Relaxed surfaces of ZrIn26 (I4/mmm)

Miller indices refer to the conventional cell with roughly a = 9.6 Å, c = 14.6 Å. A slab's termination, or an adsorbate's site, needn't be the most stable one. Unless it was free, the lattice is the bulk crystal's, which may come from another functional.

A (001) slab (52 In and 2 Zr atoms), relaxed in PBEsol:
54
Lattice="9.621 0 0 0 9.621 0 0 0 27.3038" pbc="T T F"
In 0 0 7.582
In 3.232 0 7.629
In 6.389 0 7.629
In 0 3.232 7.629
In 0 6.389 7.629
In 3.141 3.141 7.815
In 6.48 3.141 7.815
In 3.141 6.48 7.815
In 6.48 6.48 7.815
Zr 4.811 4.811 9.954
In 1.57 1.57 10.077
In 4.811 1.607 10.079
In 8.051 1.57 10.077
In 1.607 4.811 10.079
In 8.014 4.811 10.079
In 4.811 8.014 10.079
In 1.57 8.051 10.077
In 8.051 8.051 10.077
In 3.228 3.228 12.365
In 6.393 3.228 12.365
In 3.228 6.393 12.365
In 6.393 6.393 12.365
In 0 0 12.527
In 3.183 0 12.482
In 6.438 0 12.482
In 0 3.183 12.482
In 0 6.438 12.482
In 4.811 1.627 14.822
In 1.627 4.811 14.822
In 4.811 4.811 14.777
In 7.994 4.811 14.822
In 4.811 7.994 14.822
In 1.582 1.582 14.938
In 8.039 1.582 14.938
In 1.582 8.039 14.938
In 8.039 8.039 14.938
In 3.204 0 17.225
In 6.417 0 17.225
In 0 3.204 17.225
In 3.241 3.241 17.227
In 6.38 3.241 17.227
In 0 6.417 17.225
In 3.241 6.38 17.227
In 6.38 6.38 17.227
Zr 0 0 17.35
In 1.67 1.67 19.489
In 7.951 1.67 19.489
In 1.67 7.951 19.489
In 7.951 7.951 19.489
In 4.811 1.579 19.675
In 1.579 4.811 19.675
In 4.811 4.811 19.722
In 8.042 4.811 19.675
In 4.811 8.042 19.675

A (101) slab (52 In and 2 Zr atoms), relaxed in PBEsol with the first 18 atoms held:
54
Lattice="9.621 0 0 -4.8105 8.7195 0 0 0 28.4688" pbc="T T F"
In 1.599 1.049 12.833
In 8.022 1.049 12.833
In 0 3.967 12.847
In 4.811 1.158 12.944
In 3.179 4.007 12.873
In 6.442 4.007 12.873
In -1.571 6.932 12.924
In 1.571 6.932 12.924
In 4.811 6.938 12.915
In 0 2.253 15.524
In -1.571 5.199 15.545
In 1.571 5.199 15.545
In 3.212 2.363 15.636
In 6.409 2.363 15.636
In 4.811 5.193 15.554
In -3.179 8.124 15.596
In 3.179 8.124 15.596
In 0 8.164 15.622
In 3.199 1.977 7.453
In 6.422 1.977 7.453
In 4.811 4.969 7.5
In 0 7.689 7.54
In 0 1.905 7.552
In -1.586 4.85 7.619
In 1.586 4.85 7.619
In -3.208 7.84 7.638
In 3.208 7.84 7.638
In 3.235 0.085 10.217
In 6.386 0.085 10.217
In 1.581 2.857 10.188
In 8.04 2.857 10.188
In 4.811 3.054 10.218
In 0 5.831 10.301
In -3.2 5.992 10.259
In 3.2 5.992 10.259
Zr 0 0.021 10.359
Zr 4.811 3.391 18.11
In -3.2 6.14 18.21
In 3.2 6.14 18.21
In 0 6.3 18.168
In 0 0.357 18.251
In 3.229 0.554 18.28
In 6.392 0.554 18.28
In -1.576 3.327 18.251
In 1.576 3.327 18.251
In 3.208 4.291 20.831
In 6.413 4.291 20.831
In -1.586 7.281 20.85
In 1.586 7.281 20.85
In 4.811 1.507 20.917
In 0 4.442 20.929
In 1.611 1.435 21.016
In 8.01 1.435 21.016
In 4.811 7.163 20.969

A (103) slab (78 In and 3 Zr atoms), relaxed in PBEsol with the first 41 atoms held:
81
Lattice="9.621 0 0 -4.8105 16.1604 0 0 0 29.5354" pbc="T T F"
In 4.811 15.483 11.83
In 1.571 4.676 11.896
In 4.811 4.685 11.891
In 8.05 4.676 11.896
In 0 10.136 11.908
In -1.599 15.523 11.981
In 1.599 15.523 11.981
In 3.212 7.183 13.225
In 6.409 7.183 13.225
In 1.571 1.87 13.31
In 4.811 1.86 13.315
In 8.05 1.87 13.31
In 4.811 12.57 13.298
In 0 7.222 13.376
In -1.599 12.668 13.42
In 1.599 12.668 13.42
In -1.631 9.731 14.729
In 1.631 9.731 14.729
In 4.811 9.709 14.686
In 0 4.405 14.849
In 3.179 4.383 14.807
In 6.442 4.383 14.807
In -3.229 15.137 14.768
Zr 0 15.137 14.768
In 3.229 15.137 14.768
In 3.212 1.446 16.116
In 6.409 1.446 16.116
In 0 1.544 16.238
In 4.811 6.892 16.159
In -3.239 12.245 16.225
In 3.239 12.245 16.225
In 0 12.254 16.221
In -1.599 6.931 16.31
In 1.599 6.931 16.31
In 4.811 3.978 17.628
In 0 9.429 17.644
In 3.239 9.438 17.64
In 6.382 9.438 17.64
In -1.599 14.751 17.555
In 1.599 14.751 17.555
In 4.811 14.791 17.706
In 0 7.911 7.789
In 3.014 8.06 7.934
In 6.607 8.06 7.934
In 0 5.019 9.016
In 4.811 10.495 9.032
In -1.578 10.644 9.028
In 1.578 10.644 9.028
In 3.12 5.037 9.19
In 6.501 5.037 9.19
In 0 2.108 10.372
In 3.227 2.116 10.428
In 6.394 2.116 10.428
Zr 4.811 7.456 10.408
In -3.207 12.975 10.53
In 3.207 12.975 10.53
In 0 13.09 10.529
In -1.582 7.578 10.6
In 1.582 7.578 10.6
In 3.24 10 11.804
In 6.381 10 11.804
In 1.57 4.114 17.732
In 8.051 4.114 17.732
In 3.229 6.536 18.935
In 6.392 6.536 18.935
In 4.811 1.024 19.007
In 1.603 1.139 19.006
In 8.018 1.139 19.006
Zr 0 6.658 19.127
In -1.583 11.998 19.108
In 1.583 11.998 19.108
In 4.811 12.006 19.164
In -1.691 9.077 20.345
In 1.691 9.077 20.345
In 3.232 3.47 20.508
In 6.389 3.47 20.508
In 0 3.62 20.503
In 4.811 9.095 20.519
In -1.796 6.054 21.602
In 1.796 6.054 21.602
In 4.811 6.203 21.747

A (301) slab (104 In and 4 Zr atoms), relaxed in PBEsol with the first 54 atoms held:
108
Lattice="9.621 0 0 -4.8105 22.3414 0 0 0 30.7218" pbc="T T F"
In 1.599 1.916 12.723
In 8.022 1.916 12.723
In -1.599 16.809 12.732
In 1.599 16.809 12.732
In 4.811 16.965 12.733
In 4.811 2.059 12.788
In 3.179 9.512 12.761
In 6.442 9.512 12.761
In 0 9.559 12.771
In 1.571 6.764 13.764
In 4.811 6.761 13.774
In 8.05 6.764 13.764
Zr 0 14.204 13.795
In 3.229 14.204 13.795
In 6.392 14.204 13.795
In -1.571 21.644 13.826
In 1.571 21.644 13.826
In 4.811 21.646 13.816
In 0 4.007 14.802
In 0 18.849 14.819
In -3.179 18.896 14.83
In 3.179 18.896 14.83
In 3.212 4.15 14.867
In 6.409 4.15 14.867
In 4.811 11.442 14.857
In -1.599 11.599 14.858
In 1.599 11.599 14.858
In 1.631 1.374 15.892
In 4.811 1.421 15.903
In 7.99 1.374 15.892
In 3.212 8.671 15.864
In 6.409 8.671 15.864
In 0 8.827 15.865
In -1.599 16.12 15.855
In 1.599 16.12 15.855
In 4.811 16.263 15.92
In 1.582 6.066 16.927
Zr 4.811 6.066 16.927
In 8.039 6.066 16.927
In 0 13.509 16.948
In -1.571 20.967 16.895
In 1.571 20.967 16.895
In 4.811 20.965 16.905
In 3.239 13.506 16.958
In 6.382 13.506 16.958
In 0 18.211 17.934
In 0 3.305 17.989
In 3.212 3.461 17.99
In 6.409 3.461 17.99
In 4.811 10.711 17.951
In -1.631 10.758 17.961
In 1.631 10.758 17.961
In -3.212 18.353 17.999
In 3.212 18.353 17.999
In 3.113 0.616 7.618
In 6.491 0.62 7.617
In -0.009 0.586 7.772
In -0.005 20.317 8.637
In -3.239 20.316 8.703
In 3.225 20.321 8.706
In 4.805 2.648 9.628
In 4.804 17.623 9.552
In -1.586 17.654 9.628
In 1.576 17.658 9.623
In 1.577 2.628 9.653
In 8.038 2.632 9.651
In -3.182 14.9 10.558
In 0.001 14.894 10.618
In 3.181 14.899 10.552
In -1.62 22.306 10.733
In 1.616 22.308 10.731
Zr 4.809 22.247 10.919
In 0.001 4.697 11.619
In 3.208 4.669 11.69
In 6.413 4.665 11.689
In 4.812 12.16 11.734
In -1.618 12.247 11.76
In 1.622 12.247 11.764
In -0.001 19.586 11.776
In -3.193 19.663 11.756
In 3.189 19.661 11.758
In 4.811 0.684 18.946
In 1.622 0.609 18.963
In 8.003 0.607 18.966
In 3.188 8.023 18.958
In 6.428 8.023 18.962
In -0.002 8.109 18.988
In -1.603 15.605 19.032
In 1.602 15.601 19.032
In 4.809 15.573 19.103
Zr 4.812 20.365 19.802
In -1.616 20.303 19.991
In 1.62 20.305 19.988
In 4.809 5.376 20.104
In 1.629 5.37 20.17
In 7.992 5.37 20.164
In 3.235 2.612 21.099
In 6.396 2.616 21.094
In -3.228 17.638 21.071
In 0.006 17.622 21.094
In 3.234 17.641 21.069
In 0.007 2.647 21.17
In -3.225 22.29 22.015
In 3.239 22.295 22.019
In 0.005 22.294 22.084
In 4.819 19.684 22.95
In -1.681 19.65 23.104
In 1.698 19.654 23.104
